Relaxed structures: Imma MgB7(001) on F-43m InAs(110)

2 cells of MgB7(001) on 5 of InAs(110), with [100] along [001]; the film is strained by +3.3% and +2.2% in the plane and −1.0% along its normal. The learned potential PET-MAD placed the film on the substrate, for up to three pairs of terminations. DFT then relaxed up to 6 Å on each side of the interface, with the rest of the substrate held and the rest of the film rigid, and the same atoms of each slab alone.

The interface (55 As, 224 B, 55 In and 32 Mg atoms), relaxed in r2SCAN+rVV10:
366
Lattice="0 6.0877 0 -21.5233 0 0 0 0 51.84" pbc="T T F"
As -19.366 1.722 6.529
As -15.061 1.722 6.529
As -10.756 1.722 6.529
As -6.452 1.722 6.529
As -2.147 1.722 6.529
In -21.52 0.433 7.262
In -17.216 0.433 7.262
In -12.911 0.433 7.262
In -8.607 0.433 7.262
In -4.302 0.433 7.262
In -19.361 3.034 8.841
In -15.057 3.034 8.841
In -10.752 3.034 8.841
In -6.447 3.034 8.841
In -2.143 3.034 8.841
As -21.514 4.554 8.963
As -17.21 4.554 8.963
As -12.905 4.554 8.963
As -8.6 4.554 8.963
As -4.296 4.554 8.963
In -21.52 0.021 11.115
In -17.215 0.021 11.115
In -12.911 0.021 11.115
In -8.606 0.021 11.115
In -4.301 0.021 11.115
As -19.367 1.553 11.056
As -15.062 1.553 11.056
As -10.758 1.553 11.056
As -6.453 1.553 11.056
As -2.148 1.553 11.056
In -19.371 3.044 13.232
In -15.066 3.044 13.232
In -10.762 3.044 13.232
In -6.457 3.044 13.232
In -2.152 3.044 13.232
As -17.219 4.566 13.232
As -12.914 4.566 13.232
As -8.609 4.566 13.232
As -4.305 4.566 13.232
As 0 4.566 13.232
In -17.219 0 15.385
In -12.914 0 15.385
In -8.609 0 15.385
In -4.305 0 15.385
In 0 0 15.385
As -19.371 1.522 15.385
As -15.066 1.522 15.385
As -10.762 1.522 15.385
As -6.457 1.522 15.385
As -2.152 1.522 15.385
In -19.371 3.044 17.537
In -15.066 3.044 17.537
In -10.762 3.044 17.537
In -6.457 3.044 17.537
In -2.152 3.044 17.537
As -17.219 4.566 17.537
As -12.914 4.566 17.537
As -8.609 4.566 17.537
As -4.305 4.566 17.537
As 0 4.566 17.537
In -17.219 0 19.689
In -12.914 0 19.689
In -8.609 0 19.689
In -4.305 0 19.689
In 0 0 19.689
As -19.371 1.522 19.689
As -15.066 1.522 19.689
As -10.762 1.522 19.689
As -6.457 1.522 19.689
As -2.152 1.522 19.689
In -19.371 3.044 21.842
In -15.066 3.044 21.842
In -10.762 3.044 21.842
In -6.457 3.044 21.842
In -2.152 3.044 21.842
As -17.219 4.566 21.842
As -12.914 4.566 21.842
As -8.609 4.566 21.842
As -4.305 4.566 21.842
As 0 4.566 21.842
In -21.463 0.04 23.94
In -17.202 0.102 23.904
In -4.307 0.064 23.929
In -8.663 0.037 23.956
As -14.976 1.473 23.957
As -10.819 1.516 24.027
As -6.488 1.499 23.97
As -19.352 1.569 24.002
As -2.118 1.538 24.052
In -12.855 5.962 24.085
As -8.75 4.339 25.855
As -17.276 4.539 25.913
In -15.051 3.133 25.97
As -21.426 4.602 26.046
As -4.364 4.583 25.988
In -6.443 3.045 26.09
In -2.14 3.205 26.122
In -19.366 2.97 26.233
In -10.921 2.757 26.379
As -12.902 4.64 26.393
In -16.409 5.429 28.138
As -15.429 1.709 28.179
In -9.094 5.35 28.151
As -8.894 1.83 28.297
As -6.195 1.733 28.422
In -20.889 5.696 28.393
In -4.611 5.729 28.357
As -19.303 1.643 28.515
As -2.006 3.713 28.747
Mg -2.125 1.111 28.752
In -12.72 2.075 28.853
Mg -12.804 5.023 29.106
B -9.488 2.538 30.129
B -20.296 2.577 30.098
B -15.843 2.566 30.067
B -5.229 2.617 30.098
B -11.036 3.398 30.109
B -3.6 3.436 30.106
B -0.385 3.412 30.108
B -14.348 3.471 30.133
B -20.352 4.329 30.129
B -15.935 4.323 30.107
B -9.507 4.297 30.119
B -5.156 4.369 30.138
Mg -18.306 5.952 30.404
Mg -7.181 5.984 30.389
B -1.101 0.381 30.745
B -13.573 0.433 30.841
B -11.856 0.401 30.811
B -2.89 0.385 30.785
B -3.767 1.903 31.038
B -0.227 1.89 31.046
B -10.967 4.944 31.026
B -10.928 1.903 31.086
B -14.477 1.951 31.114
B -17.159 3.423 31.14
B -3.735 4.944 31.127
B -0.246 4.93 31.106
B -14.483 4.99 31.055
B -19.103 3.45 31.172
B -8.292 3.439 31.191
B -6.393 3.469 31.193
B -20.045 1.938 31.74
B -16.211 1.929 31.706
B -5.458 1.947 31.74
B -1.11 3.401 31.75
B -11.833 3.454 31.738
B -16.199 4.943 31.74
B -9.265 4.947 31.748
B -9.23 1.93 31.758
B -2.869 3.407 31.751
B -13.604 3.48 31.764
B -20.073 4.921 31.783
B -5.422 4.935 31.795
B -19.405 0.398 32.332
B -16.873 0.397 32.289
B -8.577 0.394 32.309
B -6.101 0.403 32.337
B -4.021 2.465 32.749
B -10.701 4.399 32.749
B -21.469 2.463 32.752
B -14.786 2.517 32.77
B -10.669 2.507 32.767
B -19.939 3.435 32.83
B -9.156 3.448 32.819
B -5.549 3.439 32.835
B -16.308 3.45 32.799
B -21.48 4.35 32.787
B -14.762 4.415 32.76
B -4.008 4.356 32.793
Mg -1.961 5.791 32.773
Mg -12.716 1.11 32.852
Mg -18.123 1.941 33.32
Mg -7.348 1.935 33.354
Mg -18.13 4.972 33.396
Mg -7.353 4.969 33.409
B -19.92 0.396 34.028
B -16.33 0.398 34.012
B -9.147 0.39 34.018
B -5.561 0.399 34.028
B -21.448 1.33 34.12
B -14.799 1.343 34.131
B -10.671 1.341 34.135
B -4.031 1.328 34.114
B -21.453 5.532 34.14
B -14.803 5.547 34.119
B -10.684 5.545 34.113
B -4.03 5.532 34.141
Mg -1.971 2.901 34.31
Mg -12.745 4.015 34.335
B -19.289 3.432 34.535
B -16.951 3.446 34.532
B -8.527 3.432 34.535
B -6.189 3.446 34.532
B -19.971 1.881 35.089
B -16.257 1.881 35.085
B -9.209 1.881 35.089
B -5.495 1.881 35.085
B -19.984 4.995 35.085
B -16.27 4.997 35.089
B -9.223 4.995 35.085
B -5.508 4.997 35.089
B -13.654 0.392 35.212
B -11.827 0.394 35.216
B -2.892 0.392 35.212
B -1.066 0.394 35.216
B -19.036 0.392 35.667
B -17.21 0.395 35.667
B -8.275 0.392 35.667
B -6.449 0.395 35.667
B -14.589 1.877 35.791
B -10.876 1.881 35.797
B -3.827 1.877 35.791
B -0.114 1.881 35.797
B -14.605 4.994 35.795
B -10.891 4.997 35.792
B -3.843 4.994 35.795
B -0.129 4.997 35.792
B -13.901 3.429 36.344
B -11.576 3.447 36.344
B -3.14 3.429 36.344
B -0.814 3.447 36.344
Mg -18.103 3.405 36.558
Mg -7.341 3.405 36.558
B -20.157 1.332 36.765
B -16.087 1.34 36.76
B -9.396 1.332 36.765
B -5.326 1.34 36.76
B -20.157 5.537 36.761
B -16.085 5.544 36.763
B -9.396 5.537 36.761
B -5.324 5.544 36.763
B -14.537 0.399 36.855
B -10.943 0.392 36.852
B -3.776 0.399 36.855
B -0.181 0.392 36.852
Mg -12.741 1.917 37.446
Mg -1.98 1.917 37.446
Mg -12.74 4.962 37.441
Mg -1.979 4.962 37.441
B -14.538 3.444 38.03
B -10.943 3.435 38.034
B -3.776 3.444 38.03
B -0.181 3.435 38.034
B -20.156 2.492 38.125
B -16.085 2.503 38.123
B -9.394 2.492 38.125
B -5.324 2.503 38.123
B -20.156 4.374 38.118
B -16.087 4.386 38.126
B -9.394 4.374 38.118
B -5.326 4.386 38.126
Mg -18.119 0.359 38.318
Mg -7.357 0.359 38.318
B -13.908 0.388 38.542
B -11.57 0.402 38.538
B -3.147 0.388 38.542
B -0.808 0.402 38.538
B -14.603 1.952 39.091
B -10.889 1.953 39.095
B -3.842 1.952 39.091
B -0.127 1.953 39.095
B -14.59 4.924 39.095
B -10.876 4.925 39.091
B -3.828 4.924 39.095
B -0.114 4.925 39.091
B -19.035 3.436 39.218
B -17.208 3.438 39.222
B -8.273 3.436 39.218
B -6.447 3.438 39.222
B -13.655 3.436 39.673
B -11.83 3.439 39.673
B -2.894 3.436 39.673
B -1.068 3.439 39.673
B -19.986 1.95 39.801
B -16.271 1.953 39.798
B -9.224 1.95 39.801
B -5.51 1.953 39.798
B -19.969 4.921 39.797
B -16.257 4.925 39.803
B -9.208 4.921 39.797
B -5.495 4.925 39.803
B -19.282 0.385 40.35
B -8.521 0.385 40.35
B -16.957 0.403 40.351
B -6.195 0.403 40.351
Mg -12.722 0.361 40.565
Mg -1.96 0.361 40.565
B -21.456 2.485 40.766
B -14.792 2.486 40.764
B -10.694 2.485 40.766
B -4.03 2.486 40.764
B -21.454 4.389 40.767
B -14.785 4.39 40.769
B -10.692 4.389 40.767
B -4.024 4.39 40.769
B -19.911 3.44 40.856
B -16.332 3.442 40.855
B -9.15 3.44 40.856
B -5.57 3.442 40.855
Mg -18.127 1.946 41.387
Mg -7.365 1.946 41.387
Mg -18.116 4.985 41.478
Mg -7.355 4.985 41.478
B -19.939 0.393 42.036
B -16.303 0.397 42.039
B -9.177 0.393 42.036
B -5.541 0.397 42.039
Mg -12.744 3.393 41.994
Mg -1.983 3.393 41.994
B -21.474 1.334 42.142
B -14.767 1.337 42.141
B -10.712 1.334 42.142
B -4.005 1.337 42.141
B -21.475 5.536 42.159
B -14.767 5.538 42.158
B -10.713 5.536 42.159
B -4.005 5.538 42.158
B -16.975 3.448 42.549
B -6.214 3.448 42.549
B -19.267 3.45 42.547
B -8.505 3.45 42.547
B -19.997 1.929 43.064
B -16.247 1.93 43.066
B -9.235 1.929 43.064
B -5.485 1.93 43.066
B -19.991 4.948 43.097
B -16.251 4.948 43.095
B -9.229 4.948 43.097
B -5.489 4.948 43.095
B -13.622 0.403 43.233
B -11.856 0.404 43.234
B -2.86 0.403 43.233
B -1.094 0.404 43.234
B -19.02 0.381 43.63
B -17.22 0.382 43.633
B -8.258 0.381 43.63
B -6.458 0.382 43.633
B -14.565 1.967 43.847
B -10.912 1.967 43.846
B -3.804 1.967 43.847
B -0.15 1.967 43.846
B -14.522 4.962 43.894
B -10.955 4.964 43.896
B -3.761 4.962 43.894
B -0.194 4.964 43.896
B -13.586 3.48 44.127
B -11.893 3.483 44.13
B -2.825 3.48 44.127
B -1.131 3.483 44.13
Mg -18.134 2.701 44.506
Mg -7.372 2.701 44.506
B -20.265 5.696 44.615
B -15.974 5.696 44.613
B -9.503 5.696 44.615
B -5.213 5.696 44.613
B -20.204 1.267 44.681
B -16.03 1.262 44.675
B -9.443 1.267 44.681
B -5.269 1.262 44.675
B -14.565 0.431 44.779
B -10.912 0.434 44.779
B -3.804 0.431 44.779
B -0.151 0.434 44.779
Mg -12.739 1.699 45.334
Mg -1.978 1.699 45.334

The strained slab of Imma MgB7(001) alone (224 B and 32 Mg atoms), relaxed in r2SCAN+rVV10:
256
Lattice="0 6.0877 0 -21.5233 0 0 0 0 28.8" pbc="T T F"
Mg -1.98 2.068 6.282
Mg -12.742 4.898 6.279
B -14.502 3.491 7.041
B -10.986 3.491 7.04
B -3.745 3.524 7.043
B -0.22 3.524 7.042
B -15.999 4.326 7.124
B -9.488 4.327 7.122
B -20.254 4.357 7.115
B -5.233 4.355 7.116
B -15.922 2.7 7.246
B -9.566 2.7 7.246
B -5.169 2.729 7.25
B -20.319 2.73 7.25
Mg -18.124 5.69 7.276
Mg -7.374 5.689 7.276
B -13.595 0.423 7.736
B -11.893 0.423 7.736
B -2.833 0.454 7.739
B -1.131 0.454 7.741
B -14.506 1.928 7.958
B -10.981 1.928 7.958
B -3.766 1.953 7.984
B -0.198 1.954 7.985
B -14.527 5.02 8.004
B -10.961 5.019 8.004
B -3.753 5.044 7.979
B -0.212 5.044 7.98
B -17.192 3.443 8.193
B -8.297 3.443 8.194
B -19.056 3.458 8.195
B -6.432 3.458 8.194
B -13.623 3.469 8.647
B -11.865 3.469 8.647
B -2.863 3.493 8.644
B -1.101 3.493 8.643
B -20.003 1.921 8.727
B -16.246 1.911 8.722
B -9.242 1.911 8.722
B -5.484 1.921 8.727
B -20.024 4.996 8.745
B -5.466 4.997 8.743
B -16.226 4.985 8.751
B -9.264 4.983 8.753
B -19.31 0.417 9.279
B -16.94 0.408 9.279
B -8.55 0.409 9.28
B -6.179 0.417 9.279
B -21.475 2.525 9.698
B -14.786 2.522 9.695
B -10.702 2.521 9.697
B -4.012 2.526 9.696
B -21.467 4.393 9.697
B -14.77 4.389 9.697
B -10.719 4.389 9.697
B -4.022 4.393 9.698
Mg -1.983 5.836 9.737
Mg -12.741 1.069 9.753
B -19.941 3.456 9.805
B -16.308 3.454 9.805
B -9.18 3.45 9.806
B -5.547 3.46 9.804
Mg -18.121 1.948 10.341
Mg -7.363 1.948 10.341
Mg -18.131 4.988 10.397
Mg -7.365 4.989 10.397
B -19.911 0.415 10.981
B -16.34 0.406 10.98
B -9.15 0.405 10.981
B -5.579 0.416 10.98
B -14.805 1.346 11.077
B -10.681 1.347 11.081
B -21.447 1.353 11.069
B -4.039 1.352 11.065
B -21.442 5.557 11.079
B -14.809 5.55 11.068
B -10.684 5.551 11.067
B -4.051 5.555 11.08
Mg -1.976 2.92 11.282
Mg -12.747 3.984 11.283
B -19.293 3.445 11.494
B -8.531 3.445 11.494
B -16.955 3.459 11.491
B -6.193 3.459 11.491
B -19.975 1.893 12.047
B -16.261 1.894 12.044
B -9.213 1.893 12.047
B -5.499 1.894 12.044
B -19.988 5.008 12.044
B -16.274 5.01 12.047
B -9.227 5.008 12.044
B -5.512 5.01 12.047
B -13.658 0.405 12.171
B -11.832 0.407 12.175
B -2.897 0.405 12.171
B -1.07 0.407 12.175
B -19.04 0.405 12.626
B -17.215 0.408 12.626
B -8.279 0.405 12.626
B -6.453 0.408 12.626
B -14.593 1.89 12.75
B -3.831 1.89 12.75
B -10.88 1.894 12.756
B -0.119 1.894 12.756
B -14.609 5.007 12.753
B -10.895 5.01 12.75
B -3.847 5.007 12.753
B -0.133 5.01 12.75
B -13.906 3.442 13.302
B -3.144 3.442 13.302
B -11.58 3.46 13.303
B -0.818 3.46 13.303
Mg -18.107 3.417 13.517
Mg -7.345 3.417 13.517
B -20.162 1.345 13.724
B -9.4 1.345 13.724
B -16.091 1.353 13.719
B -5.33 1.353 13.719
B -20.162 5.55 13.72
B -9.4 5.55 13.72
B -16.089 5.557 13.722
B -5.328 5.557 13.722
B -14.541 0.412 13.814
B -10.947 0.405 13.811
B -3.78 0.412 13.814
B -0.185 0.405 13.811
Mg -12.745 1.93 14.404
Mg -1.984 1.93 14.404
Mg -12.745 4.974 14.4
Mg -1.983 4.974 14.4
B -10.947 3.448 14.993
B -0.186 3.448 14.993
B -14.542 3.457 14.989
B -3.78 3.457 14.989
B -20.16 2.505 15.084
B -16.089 2.516 15.082
B -9.398 2.505 15.084
B -5.328 2.516 15.082
B -20.16 4.387 15.076
B -16.092 4.399 15.085
B -9.398 4.387 15.076
B -5.33 4.399 15.085
Mg -18.123 0.372 15.277
Mg -7.362 0.372 15.277
B -13.912 0.401 15.5
B -11.574 0.415 15.497
B -3.151 0.401 15.5
B -0.813 0.415 15.497
B -10.88 4.938 16.05
B -0.119 4.938 16.05
B -14.608 1.964 16.05
B -10.893 1.966 16.054
B -3.846 1.964 16.05
B -0.132 1.966 16.054
B -14.594 4.937 16.054
B -3.833 4.937 16.054
B -19.039 3.449 16.177
B -8.277 3.449 16.177
B -17.212 3.451 16.181
B -6.451 3.451 16.181
B -13.66 3.449 16.632
B -2.898 3.449 16.632
B -11.834 3.452 16.632
B -1.072 3.452 16.632
B -19.99 1.963 16.759
B -16.276 1.966 16.756
B -9.228 1.963 16.759
B -5.514 1.966 16.756
B -19.974 4.934 16.756
B -16.261 4.938 16.762
B -9.212 4.934 16.756
B -5.5 4.938 16.762
B -19.287 0.398 17.308
B -16.961 0.416 17.309
B -8.525 0.398 17.308
B -6.199 0.416 17.309
Mg -12.726 0.374 17.523
Mg -1.965 0.374 17.523
B -21.46 2.498 17.724
B -14.796 2.499 17.723
B -10.699 2.498 17.724
B -4.034 2.499 17.723
B -21.458 4.402 17.725
B -14.79 4.403 17.728
B -10.697 4.402 17.725
B -4.028 4.403 17.728
B -19.915 3.453 17.814
B -16.336 3.454 17.814
B -9.154 3.453 17.814
B -5.574 3.454 17.814
Mg -18.131 1.959 18.346
Mg -7.369 1.959 18.346
Mg -18.121 4.998 18.437
Mg -7.359 4.998 18.437
B -19.943 0.405 18.995
B -16.307 0.41 18.998
B -9.181 0.405 18.995
B -5.545 0.41 18.998
Mg -12.749 3.406 18.952
Mg -1.987 3.406 18.952
B -21.478 1.347 19.101
B -14.771 1.35 19.099
B -10.716 1.347 19.101
B -4.01 1.35 19.099
B -21.479 5.549 19.118
B -10.718 5.549 19.118
B -14.771 5.551 19.117
B -4.009 5.551 19.117
B -19.271 3.463 19.506
B -16.98 3.461 19.508
B -8.51 3.463 19.506
B -6.218 3.461 19.508
B -20.001 1.942 20.023
B -16.251 1.943 20.025
B -9.239 1.942 20.023
B -5.489 1.943 20.025
B -19.995 4.96 20.056
B -16.255 4.961 20.054
B -9.233 4.96 20.056
B -5.494 4.961 20.054
B -13.626 0.416 20.192
B -11.86 0.417 20.193
B -2.864 0.416 20.192
B -1.098 0.417 20.193
B -19.024 0.394 20.589
B -17.224 0.395 20.591
B -8.262 0.394 20.589
B -6.462 0.395 20.591
B -14.569 1.98 20.806
B -10.916 1.98 20.805
B -3.808 1.98 20.806
B -0.155 1.98 20.805
B -14.527 4.974 20.852
B -10.959 4.977 20.855
B -3.765 4.974 20.852
B -0.198 4.977 20.855
B -13.59 3.493 21.086
B -11.897 3.496 21.088
B -2.829 3.493 21.086
B -1.135 3.496 21.088
Mg -18.138 2.714 21.465
Mg -7.376 2.714 21.465
B -20.209 1.28 21.64
B -16.035 1.275 21.633
B -9.447 1.28 21.64
B -5.273 1.275 21.633
B -20.269 5.709 21.574
B -15.979 5.708 21.572
B -9.507 5.709 21.574
B -5.217 5.708 21.572
B -14.569 0.444 21.738
B -10.916 0.447 21.738
B -3.808 0.444 21.738
B -0.155 0.447 21.738
Mg -12.744 1.712 22.293
Mg -1.982 1.712 22.293
